Relaxed structures from a DFT study of Mg on W's site in free-standing monolayer 2H-WS2

They can include metastable forms and reference structures, such as a clean host or a free molecule. Learned potentials proposed many of the starting structures, and made any amorphous part.

A slab (MgS72W35, charge -1, net moment 1 μB), relaxed in r2SCAN+rVV10:
108
Lattice="19.0199 0 0 -9.5099 16.4717 0 0 0 19" pbc="T T F"
S 6.342 1.832 7.932
S 9.512 1.833 7.937
S 12.68 1.831 7.94
S -0.002 1.972 7.926
S -1.597 4.641 7.929
S 1.595 4.642 7.925
S 4.756 4.577 7.933
S 7.926 4.577 7.936
S 11.096 4.576 7.939
S 14.263 4.575 7.94
S -3.175 7.339 7.934
S 3.174 7.341 7.931
S 6.342 7.323 7.935
S 9.51 7.321 7.938
S 12.678 7.321 7.938
S -0.001 7.352 7.931
S -4.745 10.06 7.933
S -1.581 10.072 7.932
S 1.582 10.073 7.933
S 4.745 10.062 7.934
S 7.924 10.065 7.939
S 11.095 10.064 7.938
S -6.303 12.778 7.934
S -3.149 12.8 7.93
S 0.001 12.809 7.933
S 3.15 12.802 7.935
S 6.302 12.78 7.939
S -7.82 15.503 7.933
S -4.695 15.536 7.924
S 4.696 15.537 7.933
S 7.818 15.505 7.94
S -1.569 15.552 7.932
S 1.572 15.553 7.937
S 3.145 1.822 7.955
S 15.872 1.822 7.963
S 9.508 12.822 7.95
Mg 0 0.013 9.498
W 9.51 0 9.5
W 4.752 2.743 9.494
W 7.925 2.746 9.497
W 11.095 2.746 9.502
W 14.267 2.743 9.503
W -1.583 2.841 9.5
W 1.583 2.841 9.495
W -3.18 5.52 9.501
W 0 5.536 9.497
W 3.18 5.52 9.495
W 6.34 5.493 9.496
W 9.51 5.491 9.499
W 12.68 5.493 9.501
W -4.756 8.24 9.5
W 4.755 8.24 9.499
W 7.925 8.236 9.5
W 11.095 8.235 9.5
W -1.586 8.252 9.499
W 1.586 8.252 9.498
W -6.324 10.963 9.499
W -3.161 10.977 9.499
W 0 10.984 9.5
W 3.161 10.978 9.501
W 6.324 10.963 9.502
W 9.51 10.983 9.501
W -7.875 13.689 9.499
W -4.72 13.71 9.497
W -1.575 13.722 9.499
W 1.575 13.722 9.502
W 4.72 13.71 9.505
W 7.875 13.689 9.503
W -6.271 16.417 9.495
W 6.271 16.417 9.504
W -3.143 16.469 9.496
W 3.143 16.469 9.504
S 3.146 1.822 11.034
S 15.875 1.823 11.042
S 6.339 1.832 11.058
S 9.508 1.833 11.062
S 12.679 1.833 11.066
S 0.002 1.973 11.07
S -1.594 4.642 11.07
S 1.596 4.641 11.066
S 4.755 4.575 11.056
S 7.924 4.576 11.059
S 11.094 4.577 11.062
S 14.264 4.577 11.063
S -3.173 7.34 11.066
S 3.174 7.338 11.063
S 6.341 7.32 11.061
S 9.509 7.32 11.062
S 12.678 7.322 11.063
S 0 7.351 11.065
S -4.745 10.061 11.066
S -1.582 10.072 11.066
S 1.581 10.071 11.067
S 4.745 10.059 11.067
S 7.925 10.063 11.063
S 11.096 10.064 11.062
S -6.302 12.78 11.062
S -3.15 12.801 11.066
S -0.001 12.808 11.067
S 3.148 12.8 11.071
S 6.303 12.779 11.068
S 9.511 12.822 11.052
S -7.817 15.506 11.061
S -4.696 15.537 11.067
S 4.696 15.537 11.076
S 7.822 15.506 11.065
S -1.572 15.553 11.064
S 1.569 15.553 11.068

A slab (MgS72W35, charge -1, net moment 3 μB), relaxed in r2SCAN+rVV10:
108
Lattice="19.0199 0 0 -9.5099 16.4717 0 0 0 19" pbc="T T F"
S 6.341 1.832 7.939
S 9.51 1.832 7.938
S 12.679 1.832 7.938
S 0 1.941 7.925
S -1.593 4.63 7.929
S 1.593 4.629 7.929
S 4.756 4.577 7.939
S 7.925 4.577 7.939
S 11.094 4.577 7.939
S 14.264 4.577 7.938
S -3.172 7.335 7.935
S 0 7.344 7.934
S 3.172 7.335 7.935
S 6.341 7.321 7.938
S 9.51 7.321 7.939
S 12.679 7.321 7.938
S -4.745 10.058 7.935
S -1.581 10.069 7.934
S 1.581 10.069 7.934
S 4.744 10.058 7.935
S 7.925 10.066 7.939
S 11.095 10.066 7.939
S -6.298 12.778 7.929
S -3.151 12.801 7.935
S 0 12.807 7.934
S 3.151 12.801 7.934
S 6.298 12.778 7.929
S -7.83 15.502 7.926
S -4.705 15.538 7.929
S 4.705 15.538 7.929
S 7.83 15.503 7.925
S -1.572 15.553 7.935
S 1.572 15.553 7.935
S 3.154 1.822 7.958
S 15.866 1.822 7.957
S 9.51 12.83 7.958
Mg 0 0.001 9.499
W 9.51 0 9.501
W 4.754 2.746 9.5
W 7.926 2.746 9.501
W 11.094 2.746 9.501
W 14.266 2.746 9.5
W -1.585 2.827 9.5
W 1.585 2.827 9.5
W -3.177 5.514 9.5
W 0 5.525 9.5
W 3.177 5.514 9.501
W 6.34 5.493 9.501
W 9.51 5.492 9.501
W 12.68 5.493 9.501
W -4.754 8.237 9.501
W -1.585 8.248 9.501
W 1.585 8.248 9.501
W 4.754 8.237 9.501
W 7.924 8.236 9.501
W 11.096 8.236 9.501
W -6.324 10.965 9.501
W -3.16 10.976 9.501
W 0 10.982 9.501
W 3.16 10.976 9.501
W 6.324 10.965 9.501
W 9.51 10.983 9.501
W -7.855 13.687 9.5
W -4.726 13.71 9.501
W -1.575 13.722 9.501
W 1.575 13.722 9.501
W 4.726 13.711 9.5
W 7.854 13.687 9.5
W -6.27 16.432 9.5
W 6.269 16.432 9.5
W -3.147 16.467 9.501
W 3.147 16.467 9.5
S 3.154 1.822 11.043
S 15.866 1.822 11.043
S 9.51 12.831 11.043
S 6.341 1.831 11.063
S 9.51 1.832 11.064
S 12.679 1.832 11.063
S 0 1.94 11.074
S -1.593 4.629 11.072
S 1.593 4.629 11.072
S 4.756 4.577 11.063
S 7.925 4.577 11.062
S 11.095 4.577 11.062
S 14.264 4.577 11.063
S -3.172 7.335 11.066
S 0 7.344 11.067
S 3.172 7.335 11.066
S 6.341 7.321 11.064
S 9.51 7.321 11.063
S 12.679 7.321 11.064
S -4.745 10.058 11.066
S -1.581 10.069 11.067
S 1.581 10.069 11.067
S 4.744 10.059 11.066
S 7.925 10.066 11.063
S 11.095 10.066 11.063
S -6.298 12.779 11.072
S -3.151 12.801 11.067
S 0 12.808 11.067
S 3.151 12.801 11.067
S 6.298 12.779 11.072
S -7.83 15.503 11.075
S -4.705 15.538 11.072
S 4.705 15.538 11.072
S 7.83 15.503 11.075
S -1.573 15.553 11.066
S 1.572 15.553 11.066

A slab (MgS72W35, charge -1, net moment 1 μB), relaxed in HSE06:
108
Lattice="18.9535 0 0 -9.4768 16.4142 0 0 0 19" pbc="T T F"
S 6.32 1.824 7.942
S 9.477 1.825 7.942
S 12.634 1.824 7.942
S 0 1.964 7.929
S -1.59 4.622 7.934
S 1.59 4.622 7.934
S 4.74 4.559 7.943
S 7.898 4.559 7.943
S 11.056 4.559 7.943
S 14.213 4.559 7.943
S -3.163 7.311 7.939
S 0 7.323 7.937
S 3.163 7.311 7.939
S 6.32 7.294 7.942
S 9.477 7.294 7.943
S 12.634 7.294 7.942
S -4.728 10.023 7.939
S -1.576 10.034 7.938
S 1.576 10.034 7.938
S 4.728 10.023 7.939
S 7.897 10.028 7.943
S 11.057 10.028 7.943
S -6.277 12.732 7.939
S 6.278 12.732 7.939
S -3.138 12.754 7.938
S 0 12.761 7.938
S 3.138 12.754 7.937
S -7.788 15.446 7.941
S 7.787 15.444 7.937
S -4.679 15.48 7.933
S -1.565 15.496 7.939
S 1.565 15.496 7.939
S 4.679 15.48 7.933
S 3.138 1.815 7.965
S 15.816 1.815 7.966
S 9.477 12.778 7.958
Mg -0.003 0.012 9.5
W 4.738 2.733 9.5
W 7.898 2.735 9.5
W 11.056 2.735 9.5
W 14.216 2.733 9.5
W -1.58 2.828 9.5
W 1.581 2.828 9.5
W -3.168 5.498 9.5
W 0 5.513 9.5
W 3.168 5.498 9.5
W 6.318 5.472 9.5
W 9.477 5.471 9.5
W 12.635 5.472 9.5
W -4.739 8.209 9.5
W -1.58 8.221 9.5
W 1.581 8.221 9.5
W 4.739 8.209 9.5
W 7.897 8.205 9.501
W 11.056 8.205 9.501
W -6.301 10.923 9.501
W -3.149 10.937 9.5
W 0 10.943 9.5
W 3.149 10.937 9.5
W 6.302 10.922 9.501
W 9.477 10.942 9.501
W -7.839 13.637 9.501
W 7.839 13.638 9.501
W -4.703 13.66 9.501
W -1.569 13.672 9.5
W 1.569 13.672 9.5
W 4.703 13.66 9.501
W -6.243 16.362 9.501
W -3.131 16.409 9.5
W 0 16.412 9.5
W 3.131 16.409 9.5
W 6.244 16.361 9.5
S 3.138 1.816 11.035
S 15.816 1.815 11.034
S 9.477 12.778 11.044
S 6.32 1.824 11.058
S 9.477 1.825 11.058
S 12.634 1.824 11.058
S 0 1.964 11.071
S -1.589 4.622 11.066
S 1.59 4.622 11.066
S 4.74 4.559 11.057
S 7.898 4.559 11.057
S 11.056 4.559 11.057
S 14.214 4.559 11.057
S -3.162 7.311 11.061
S 0 7.322 11.063
S 3.163 7.311 11.061
S 6.319 7.294 11.058
S 9.477 7.293 11.058
S 12.634 7.294 11.059
S -4.728 10.022 11.062
S -1.576 10.034 11.062
S 1.576 10.034 11.062
S 4.728 10.022 11.062
S 7.897 10.027 11.058
S 11.057 10.028 11.059
S -6.277 12.732 11.063
S 6.277 12.732 11.062
S -3.138 12.754 11.063
S 0 12.761 11.063
S 3.138 12.754 11.063
S -7.788 15.446 11.061
S 7.787 15.445 11.064
S -4.679 15.48 11.068
S -1.565 15.496 11.062
S 1.565 15.496 11.062
S 4.679 15.48 11.068

A slab (MgS72W35, charge -1, net moment 3 μB), relaxed in HSE06:
108
Lattice="18.9535 0 0 -9.4768 16.4142 0 0 0 19" pbc="T T F"
S 6.32 1.824 7.943
S 9.477 1.825 7.942
S 12.634 1.824 7.943
S 0 1.94 7.929
S -1.588 4.615 7.932
S 1.588 4.615 7.932
S 4.74 4.561 7.942
S 7.898 4.56 7.943
S 11.056 4.56 7.943
S 14.214 4.561 7.943
S -3.161 7.309 7.939
S 0 7.318 7.938
S 3.161 7.309 7.939
S 6.319 7.294 7.942
S 9.477 7.295 7.943
S 12.634 7.295 7.942
S -4.728 10.022 7.94
S -1.575 10.033 7.938
S 1.575 10.033 7.938
S 4.728 10.022 7.939
S 7.897 10.029 7.943
S 11.057 10.029 7.943
S -6.274 12.732 7.933
S 6.274 12.731 7.933
S -3.139 12.755 7.939
S 0 12.762 7.938
S 3.139 12.755 7.939
S -7.796 15.444 7.93
S 7.796 15.444 7.929
S -4.686 15.481 7.932
S -1.566 15.497 7.939
S 1.566 15.497 7.94
S 4.686 15.481 7.933
S 3.143 1.814 7.963
S 15.811 1.814 7.964
S 9.477 12.785 7.964
Mg 0 -0.001 9.499
W 9.477 -0.001 9.5
W 4.739 2.736 9.5
W 7.899 2.735 9.5
W 11.055 2.735 9.5
W 14.215 2.736 9.5
W -1.58 2.822 9.5
W 1.581 2.822 9.5
W -3.166 5.495 9.5
W 0 5.507 9.5
W 3.166 5.495 9.5
W 6.318 5.472 9.5
W 9.477 5.471 9.5
W 12.635 5.472 9.5
W -4.738 8.207 9.5
W -1.58 8.219 9.5
W 1.58 8.219 9.5
W 4.738 8.207 9.5
W 7.897 8.206 9.5
W 11.057 8.206 9.5
W -6.301 10.925 9.501
W -3.149 10.936 9.5
W 0 10.943 9.5
W 3.149 10.936 9.5
W 6.301 10.925 9.5
W 9.477 10.942 9.501
W -7.823 13.635 9.5
W 7.823 13.634 9.501
W -4.707 13.661 9.5
W -1.569 13.673 9.5
W 1.569 13.673 9.5
W 4.707 13.66 9.5
W -6.242 16.372 9.5
W -3.135 16.408 9.5
W 3.135 16.408 9.5
W 6.243 16.371 9.5
S 3.143 1.815 11.036
S 15.811 1.814 11.036
S 9.477 12.785 11.037
S 6.32 1.824 11.057
S 9.477 1.825 11.058
S 12.634 1.824 11.058
S 0 1.94 11.07
S -1.587 4.615 11.068
S 1.588 4.615 11.067
S 4.74 4.561 11.057
S 7.898 4.56 11.057
S 11.056 4.56 11.057
S 14.214 4.561 11.058
S -3.161 7.309 11.061
S 0 7.318 11.062
S 3.161 7.309 11.061
S 6.319 7.294 11.058
S 9.477 7.295 11.057
S 12.634 7.294 11.059
S -4.727 10.022 11.061
S -1.575 10.033 11.062
S 1.575 10.033 11.062
S 4.728 10.022 11.061
S 7.897 10.029 11.058
S 11.057 10.029 11.058
S -6.274 12.732 11.068
S 6.274 12.731 11.068
S -3.139 12.755 11.062
S 0 12.762 11.062
S 3.139 12.755 11.062
S -7.796 15.444 11.071
S 7.797 15.444 11.071
S -4.686 15.482 11.068
S -1.566 15.497 11.061
S 1.566 15.497 11.061
S 4.686 15.482 11.068

A slab (MgS72W35, charge -1, net moment 1 μB), relaxed in HSE06:
108
Lattice="18.9535 0 0 -9.4768 16.4142 0 0 0 19" pbc="T T F"
S 6.32 1.823 7.942
S 9.477 1.824 7.942
S 12.634 1.823 7.941
S 0 1.964 7.929
S -1.589 4.621 7.934
S 1.59 4.622 7.934
S 4.74 4.558 7.943
S 7.898 4.559 7.942
S 11.056 4.559 7.942
S 14.213 4.558 7.943
S -3.163 7.31 7.938
S 0 7.322 7.937
S 3.163 7.311 7.939
S 6.319 7.293 7.942
S 9.477 7.293 7.942
S 12.634 7.293 7.941
S -4.728 10.022 7.938
S -1.576 10.033 7.937
S 1.576 10.033 7.937
S 4.728 10.022 7.938
S 7.897 10.027 7.942
S 11.057 10.027 7.942
S -6.277 12.731 7.938
S 6.277 12.731 7.938
S -3.137 12.753 7.936
S 0 12.76 7.937
S 3.138 12.753 7.936
S -7.788 15.444 7.939
S 7.788 15.444 7.939
S -4.679 15.479 7.932
S -1.565 15.495 7.938
S 1.565 15.495 7.938
S 4.679 15.479 7.932
S 3.138 1.815 7.966
S 15.816 1.814 7.965
S 9.477 12.778 7.957
Mg 0 0.011 9.5
W 4.739 2.732 9.5
W 7.898 2.734 9.5
W 11.056 2.734 9.499
W 14.215 2.732 9.5
W -1.581 2.828 9.5
W 1.581 2.828 9.5
W -3.168 5.497 9.5
W 0 5.513 9.5
W 3.168 5.497 9.5
W 6.319 5.471 9.5
W 9.477 5.47 9.5
W 12.635 5.471 9.499
W -4.739 8.208 9.499
W -1.58 8.22 9.5
W 1.581 8.22 9.5
W 4.739 8.208 9.5
W 7.897 8.204 9.5
W 11.056 8.204 9.499
W -6.301 10.921 9.499
W -3.149 10.936 9.499
W 0 10.942 9.499
W 3.149 10.936 9.5
W 6.301 10.921 9.5
W 9.477 10.941 9.5
W -7.838 13.636 9.5
W 7.838 13.636 9.5
W -4.702 13.659 9.499
W -1.569 13.671 9.499
W 1.569 13.671 9.499
W 4.702 13.659 9.5
W -6.243 16.361 9.5
W -3.131 16.408 9.5
W 0 16.411 9.499
W 3.131 16.408 9.499
W 6.243 16.361 9.5
S 3.138 1.814 11.034
S 15.815 1.815 11.034
S 9.477 12.778 11.042
S 6.32 1.823 11.058
S 9.477 1.824 11.058
S 12.634 1.823 11.058
S 0 1.964 11.071
S -1.59 4.622 11.066
S 1.59 4.622 11.066
S 4.74 4.558 11.057
S 7.898 4.558 11.057
S 11.056 4.558 11.057
S 14.213 4.558 11.056
S -3.163 7.311 11.061
S 0 7.322 11.062
S 3.163 7.311 11.061
S 6.32 7.293 11.058
S 9.477 7.293 11.057
S 12.634 7.293 11.058
S -4.728 10.022 11.061
S -1.576 10.033 11.062
S 1.576 10.033 11.062
S 4.728 10.022 11.061
S 7.897 10.027 11.057
S 11.057 10.027 11.057
S -6.277 12.73 11.062
S 6.277 12.731 11.062
S -3.137 12.753 11.063
S 0 12.76 11.062
S 3.137 12.753 11.063
S -7.787 15.444 11.061
S 7.788 15.444 11.061
S -4.679 15.479 11.067
S -1.565 15.495 11.061
S 1.565 15.495 11.061
S 4.679 15.479 11.067

A slab (MgS72W35, charge -2), relaxed in r2SCAN+rVV10:
108
Lattice="19.0199 0 0 -9.5099 16.4717 0 0 0 19" pbc="T T F"
S 6.344 1.829 7.937
S 9.514 1.829 7.938
S 12.683 1.829 7.94
S 0.002 1.961 7.938
S -1.594 4.633 7.932
S 1.598 4.633 7.931
S 4.758 4.575 7.936
S 7.928 4.574 7.938
S 11.098 4.574 7.939
S 14.267 4.573 7.939
S -3.169 7.335 7.934
S 0.002 7.347 7.931
S 3.173 7.336 7.932
S 6.343 7.32 7.937
S 9.513 7.319 7.939
S 12.682 7.319 7.939
S -4.74 10.056 7.933
S -1.578 10.068 7.933
S 1.582 10.068 7.933
S 4.744 10.056 7.933
S 7.927 10.065 7.938
S 11.097 10.064 7.938
S -6.293 12.772 7.932
S -3.144 12.796 7.931
S 0.003 12.805 7.933
S 3.149 12.797 7.932
S 6.296 12.771 7.933
S -7.809 15.489 7.937
S -4.697 15.536 7.931
S -1.568 15.549 7.933
S 1.573 15.549 7.935
S 4.7 15.535 7.934
S 7.812 15.489 7.94
S 3.156 1.819 7.952
S 15.871 1.818 7.956
S 9.512 12.83 7.954
Mg 0.001 -0.001 9.497
W 4.753 2.742 9.497
W 7.928 2.743 9.499
W 11.098 2.743 9.501
W 14.273 2.741 9.501
W -1.58 2.821 9.499
W 1.588 2.82 9.497
W -3.175 5.517 9.5
W 0.002 5.534 9.499
W 3.18 5.518 9.498
W 6.342 5.49 9.498
W 9.513 5.489 9.5
W 12.683 5.489 9.501
W -4.75 8.237 9.5
W -1.582 8.248 9.5
W 1.586 8.249 9.499
W 4.754 8.237 9.499
W 7.927 8.235 9.499
W 11.098 8.235 9.5
W -6.317 10.959 9.499
W -3.156 10.974 9.5
W 0.002 10.98 9.5
W 3.16 10.974 9.5
W 6.321 10.959 9.5
W 9.512 10.985 9.499
W -7.857 13.689 9.498
W -4.715 13.703 9.498
W -1.571 13.718 9.5
W 1.576 13.718 9.501
W 4.718 13.703 9.501
W 7.861 13.687 9.499
W -6.273 16.432 9.497
W 6.276 16.43 9.5
W -3.139 16.463 9.498
W 0.002 16.467 9.5
W 3.144 16.463 9.501
S 3.156 1.819 11.042
S 15.873 1.818 11.044
S 9.513 12.83 11.043
S 6.342 1.829 11.059
S 9.512 1.829 11.062
S 12.683 1.829 11.063
S 0.004 1.961 11.057
S -1.593 4.633 11.067
S 1.599 4.632 11.064
S 4.757 4.574 11.059
S 7.927 4.574 11.06
S 11.097 4.574 11.062
S 14.268 4.574 11.062
S -3.169 7.335 11.066
S 0.003 7.346 11.068
S 3.174 7.335 11.065
S 6.342 7.319 11.061
S 9.512 7.32 11.061
S 12.682 7.319 11.062
S -4.74 10.056 11.066
S -1.578 10.068 11.067
S 1.582 10.068 11.067
S 4.744 10.055 11.066
S 7.927 10.065 11.061
S 11.097 10.065 11.061
S -6.293 12.773 11.065
S -3.145 12.797 11.067
S 0.002 12.805 11.067
S 3.149 12.796 11.069
S 6.298 12.771 11.067
S -7.808 15.49 11.058
S -4.698 15.536 11.064
S -1.57 15.549 11.066
S 1.572 15.549 11.067
S 4.701 15.535 11.068
S 7.814 15.489 11.058

A slab (MgS72W35, charge -2, net moment 2 μB), relaxed in r2SCAN+rVV10:
108
Lattice="19.0199 0 0 -9.5099 16.4717 0 0 0 19" pbc="T T F"
S 3.179 1.835 7.938
S 6.349 1.831 7.937
S 9.514 1.831 7.936
S 12.685 1.829 7.939
S -0.007 1.93 7.93
S -1.589 4.63 7.926
S 1.596 4.608 7.934
S 4.76 4.582 7.937
S 7.93 4.578 7.936
S 11.1 4.576 7.938
S 14.27 4.575 7.937
S -3.168 7.335 7.934
S 0.003 7.34 7.932
S 3.171 7.33 7.931
S 6.343 7.323 7.936
S 9.513 7.324 7.938
S 12.683 7.322 7.936
S -4.742 10.06 7.933
S -1.58 10.068 7.931
S 1.579 10.066 7.932
S 4.742 10.055 7.933
S 7.927 10.07 7.938
S 11.097 10.07 7.937
S -6.294 12.78 7.926
S -3.151 12.804 7.932
S -0.002 12.806 7.932
S 3.145 12.797 7.932
S 6.29 12.774 7.925
S -7.843 15.501 7.931
S -4.721 15.549 7.934
S 4.698 15.532 7.926
S 7.815 15.493 7.927
S -1.576 15.552 7.932
S 1.57 15.55 7.934
S 15.877 1.814 7.963
S 9.51 12.842 7.963
Mg 0.002 0.001 9.5
W 3.223 0.009 9.498
W 4.762 2.749 9.498
W 7.932 2.747 9.498
W 11.099 2.744 9.499
W 14.274 2.744 9.499
W -1.562 2.829 9.499
W 1.619 2.787 9.498
W -3.172 5.514 9.499
W 0.001 5.523 9.498
W 3.174 5.513 9.498
W 6.346 5.495 9.498
W 9.514 5.493 9.498
W 12.685 5.492 9.499
W -4.75 8.238 9.498
W -1.581 8.248 9.498
W 1.586 8.245 9.498
W 4.752 8.235 9.498
W 7.926 8.24 9.498
W 11.099 8.239 9.498
W -6.32 10.968 9.498
W -3.158 10.978 9.498
W -0.001 10.98 9.498
W 3.157 10.972 9.498
W 6.32 10.963 9.499
W 9.513 10.989 9.499
W -7.84 13.704 9.498
W -4.727 13.71 9.498
W -1.576 13.722 9.498
W 1.571 13.719 9.499
W 4.718 13.704 9.499
W 7.84 13.679 9.5
W 6.257 16.422 9.5
W -3.148 16.464 9.498
W -0.002 16.469 9.498
W 3.145 16.462 9.499
S 15.877 1.815 11.037
S 9.511 12.841 11.036
S 3.179 1.835 11.057
S 6.349 1.831 11.058
S 9.514 1.831 11.06
S 12.685 1.829 11.06
S -0.006 1.93 11.068
S -1.589 4.631 11.071
S 1.596 4.608 11.062
S 4.76 4.582 11.058
S 7.93 4.578 11.059
S 11.099 4.576 11.059
S 14.27 4.575 11.06
S -3.168 7.335 11.063
S 0.003 7.34 11.064
S 3.171 7.33 11.064
S 6.343 7.323 11.06
S 9.513 7.324 11.059
S 12.683 7.322 11.06
S -4.742 10.06 11.062
S -1.58 10.068 11.065
S 1.579 10.066 11.064
S 4.742 10.055 11.063
S 7.927 10.07 11.059
S 11.098 10.07 11.06
S -6.293 12.78 11.071
S -3.151 12.804 11.064
S -0.003 12.806 11.064
S 3.145 12.796 11.065
S 6.289 12.773 11.074
S -7.841 15.5 11.067
S -4.721 15.549 11.062
S 1.569 15.55 11.064
S 4.697 15.531 11.074
S 7.815 15.492 11.075
S -1.576 15.552 11.064

A slab (MgS72W35, charge -2), relaxed in HSE06:
108
Lattice="18.9535 0 0 -9.4768 16.4142 0 0 0 19" pbc="T T F"
S 6.319 1.824 7.944
S 9.477 1.824 7.943
S 12.636 1.824 7.943
S 0.001 1.965 7.944
S -1.591 4.62 7.938
S 1.591 4.619 7.938
S 4.739 4.56 7.943
S 7.898 4.559 7.943
S 11.057 4.559 7.944
S 14.215 4.559 7.944
S -3.161 7.311 7.938
S 0 7.323 7.936
S 3.161 7.311 7.938
S 6.318 7.295 7.943
S 9.477 7.295 7.944
S 12.636 7.295 7.943
S -4.726 10.022 7.939
S -1.575 10.034 7.938
S 1.574 10.034 7.938
S 4.725 10.021 7.938
S 7.897 10.029 7.944
S 11.056 10.03 7.944
S -6.274 12.728 7.939
S 6.272 12.726 7.938
S -3.136 12.753 7.937
S 0 12.761 7.938
S 3.135 12.753 7.937
S -7.778 15.433 7.945
S 7.776 15.431 7.944
S -4.682 15.483 7.939
S -1.565 15.496 7.939
S 1.565 15.495 7.938
S 4.681 15.482 7.938
S 3.144 1.814 7.96
S 15.814 1.813 7.961
S 9.477 12.784 7.96
Mg 0 -0.001 9.499
W 4.736 2.734 9.5
W 7.899 2.735 9.5
W 11.057 2.735 9.5
W 14.22 2.733 9.5
W -1.577 2.815 9.5
W 1.581 2.813 9.5
W -3.167 5.5 9.5
W 0 5.517 9.5
W 3.168 5.501 9.5
W 6.318 5.472 9.5
W 9.477 5.471 9.5
W 12.636 5.471 9.5
W -4.735 8.209 9.5
W -1.579 8.221 9.5
W 1.579 8.221 9.5
W 4.735 8.209 9.5
W 7.897 8.206 9.5
W 11.057 8.206 9.5
W -6.297 10.921 9.5
W -3.147 10.937 9.5
W 0 10.943 9.5
W 3.147 10.936 9.5
W 6.297 10.92 9.5
W 9.476 10.946 9.5
W -7.832 13.639 9.501
W 7.831 13.638 9.5
W -4.7 13.656 9.5
W -1.568 13.671 9.5
W 1.568 13.671 9.5
W 4.699 13.655 9.5
W -6.251 16.377 9.501
W -3.13 16.407 9.5
W 0 16.411 9.5
W 3.13 16.407 9.5
W 6.251 16.372 9.5
S 3.144 1.815 11.04
S 15.814 1.812 11.038
S 9.477 12.784 11.04
S 6.319 1.824 11.056
S 9.477 1.824 11.057
S 12.636 1.824 11.057
S 0.001 1.965 11.056
S -1.59 4.62 11.062
S 1.591 4.619 11.062
S 4.739 4.56 11.056
S 7.898 4.559 11.057
S 11.057 4.559 11.057
S 14.215 4.559 11.057
S -3.16 7.311 11.062
S 0 7.322 11.063
S 3.16 7.311 11.062
S 6.318 7.295 11.057
S 9.477 7.294 11.057
S 12.636 7.294 11.057
S -4.726 10.022 11.062
S -1.575 10.034 11.062
S 1.574 10.034 11.062
S 4.725 10.021 11.062
S 7.897 10.029 11.057
S 11.056 10.029 11.057
S -6.273 12.728 11.062
S 6.272 12.727 11.062
S -3.136 12.753 11.064
S 0 12.761 11.062
S 3.135 12.753 11.064
S -7.778 15.434 11.056
S 7.776 15.432 11.056
S -4.682 15.483 11.062
S -1.565 15.496 11.062
S 1.565 15.496 11.062
S 4.681 15.482 11.062

A slab (MgS72W35, charge -2, net moment 2 μB), relaxed in HSE06:
108
Lattice="18.9535 0 0 -9.4768 16.4142 0 0 0 19" pbc="T T F"
S 3.172 1.83 7.943
S 6.327 1.824 7.944
S 9.48 1.824 7.943
S 12.639 1.822 7.944
S -0.008 1.927 7.933
S -1.584 4.615 7.931
S 1.59 4.589 7.941
S 4.744 4.567 7.944
S 7.902 4.562 7.943
S 11.059 4.56 7.944
S 14.218 4.558 7.943
S -3.159 7.309 7.94
S 0.002 7.313 7.938
S 3.158 7.303 7.938
S 6.32 7.298 7.943
S 9.478 7.298 7.944
S 12.637 7.296 7.943
S -4.727 10.024 7.94
S -1.577 10.033 7.938
S 1.572 10.03 7.938
S 4.723 10.018 7.939
S 7.898 10.035 7.944
S 11.057 10.034 7.943
S -6.272 12.734 7.932
S 6.263 12.727 7.929
S -3.142 12.759 7.939
S -0.005 12.761 7.938
S 3.131 12.75 7.938
S -7.811 15.443 7.933
S 7.781 15.435 7.931
S -4.707 15.497 7.941
S -1.573 15.497 7.938
S 1.561 15.495 7.939
S 4.677 15.475 7.929
S 15.821 1.808 7.969
S 9.477 12.798 7.97
Mg 0.008 0.004 9.499
W 3.213 0.015 9.5
W 4.747 2.74 9.5
W 7.904 2.738 9.5
W 11.059 2.734 9.5
W 14.221 2.734 9.5
W -1.557 2.822 9.5
W 1.62 2.774 9.499
W -3.163 5.494 9.5
W 0 5.502 9.499
W 3.162 5.493 9.5
W 6.323 5.476 9.5
W 9.48 5.473 9.5
W 12.639 5.473 9.5
W -4.735 8.209 9.5
W -1.577 8.218 9.5
W 1.58 8.215 9.5
W 4.734 8.205 9.5
W 7.898 8.21 9.5
W 11.059 8.21 9.5
W -6.3 10.928 9.5
W -3.148 10.939 9.5
W -0.003 10.941 9.5
W 3.144 10.933 9.5
W 6.295 10.924 9.5
W 9.478 10.949 9.5
W 7.807 13.627 9.5
W -7.811 13.654 9.5
W -4.712 13.663 9.5
W -1.572 13.674 9.5
W 1.564 13.67 9.5
W 4.698 13.655 9.5
W -3.138 16.406 9.5
W -0.004 16.411 9.5
W 3.131 16.404 9.5
W 6.228 16.362 9.5
S 15.822 1.808 11.03
S 9.477 12.798 11.03
S 3.172 1.831 11.056
S 6.327 1.825 11.056
S 9.48 1.824 11.057
S 12.639 1.822 11.056
S -0.008 1.927 11.066
S -1.584 4.615 11.068
S 1.59 4.589 11.058
S 4.743 4.567 11.056
S 7.901 4.562 11.057
S 11.059 4.56 11.056
S 14.218 4.558 11.057
S -3.159 7.309 11.06
S 0.002 7.313 11.061
S 3.158 7.303 11.062
S 6.32 7.298 11.057
S 9.478 7.298 11.056
S 12.637 7.296 11.057
S -4.727 10.024 11.06
S -1.576 10.032 11.062
S 1.572 10.03 11.062
S 4.723 10.018 11.061
S 7.897 10.035 11.056
S 11.057 10.034 11.057
S -6.272 12.734 11.069
S 6.263 12.727 11.071
S -3.142 12.759 11.062
S -0.005 12.76 11.062
S 3.131 12.75 11.062
S -7.811 15.444 11.067
S 7.781 15.435 11.068
S -4.707 15.497 11.059
S -1.573 15.497 11.062
S 1.561 15.495 11.06
S 4.677 15.475 11.07
